Relaxed structures: In0.3125Ga0.6875As0.125Sb0.875/In0.25Al0.75As0.3125Sb0.6875 on GaSb(001)

Each layer is strained to the substrate's lattice, and an alloy is one quasirandom cell.

A superlattice of the two layers (Al17As9Ga15In16Sb39), relaxed in r2SCAN:
96
Lattice="8.6394 0 0 0 8.6394 0 0 0 37.0442" pbc="T T T"
Ga 8.576 4.376 0.729
Ga 4.318 0.001 0.81
Ga 4.356 4.316 0.837
In 8.62 8.594 0.809
Sb 2.117 4.349 2.209
Sb 6.497 4.413 2.377
Sb 6.37 8.519 2.438
Sb 2.248 8.615 2.38
In 2.119 2.22 3.953
In 6.499 2.155 3.996
In 2.239 6.417 4.053
Ga 6.387 6.456 4.083
Sb 4.291 2.258 5.631
As 4.392 6.391 5.565
Sb 8.565 6.492 5.628
Sb 0.012 2.127 5.733
Ga 8.621 4.338 7.142
Ga 4.327 4.435 7.059
In 4.241 8.541 7.125
Ga 0.077 8.602 7.236
Sb 6.445 4.343 8.617
Sb 2.18 4.358 8.594
As 2.084 8.618 8.684
Sb 6.546 8.627 8.714
Ga 2.153 2.093 10.061
Ga 6.461 2.193 10.142
Ga 2.14 6.562 10.072
Ga 6.47 6.454 10.171
Sb 4.302 2.134 11.638
Sb 8.636 2.248 11.628
Sb 0.011 6.41 11.603
Sb 4.283 6.511 11.617
Ga 4.287 4.337 13.102
Ga 0.009 4.361 13.217
Ga 4.336 8.626 13.18
In 8.596 8.621 13.249
Sb 2.199 4.348 14.68
Sb 6.416 4.431 14.67
Sb 2.27 8.619 14.755
Sb 6.344 8.535 14.858
In 6.42 2.222 16.343
In 2.233 2.18 16.389
Ga 6.34 6.422 16.434
In 2.309 6.466 16.482
Sb 8.542 6.402 17.902
Sb 8.632 2.238 17.987
As 4.439 6.471 18.06
Sb 4.346 2.164 18.162
Al 0.01 4.344 19.532
Al 4.349 4.447 19.501
Al 4.433 8.51 19.526
In 8.56 8.615 19.573
Sb 6.491 4.335 21.031
As 6.379 8.608 21.019
Sb 2.185 4.347 21.058
Sb 2.269 8.61 21.092
In 6.446 2.044 22.622
Al 2.203 2.161 22.602
Al 2.158 6.475 22.622
In 6.493 6.582 22.662
Sb 0.105 2.112 24.229
Sb 4.212 6.509 24.233
Sb 4.225 2.122 24.296
Sb 0.121 6.518 24.273
Al 0.053 4.31 25.732
Al 4.294 4.35 25.712
Al 4.181 8.597 25.838
Al 0.175 0 25.855
Sb 6.473 4.427 27.18
Sb 6.487 8.532 27.183
Sb 2.197 4.32 27.308
As 2.191 8.611 27.325
Al 2.282 2.037 28.701
In 6.372 2.159 28.759
Al 6.474 6.482 28.844
Al 2.184 6.573 28.768
As 0.036 6.449 30.084
As 4.198 2.11 30.243
Sb 0.116 2.21 30.181
As 4.297 6.522 30.153
Al 4.243 4.333 31.428
Al 0.089 4.463 31.544
Al 4.342 8.62 31.583
In 8.607 8.536 31.71
Sb 6.449 4.332 32.86
As 6.335 8.624 33.012
Sb 2.211 4.351 33.143
Sb 2.281 8.625 33.28
In 6.438 2.113 34.546
In 6.368 6.52 34.563
Al 2.185 2.205 34.741
Al 2.225 6.445 34.752
Sb 0.009 6.421 36.149
Sb 0.01 2.227 36.243
Sb 4.299 2.171 36.342
Sb 4.275 6.467 36.379
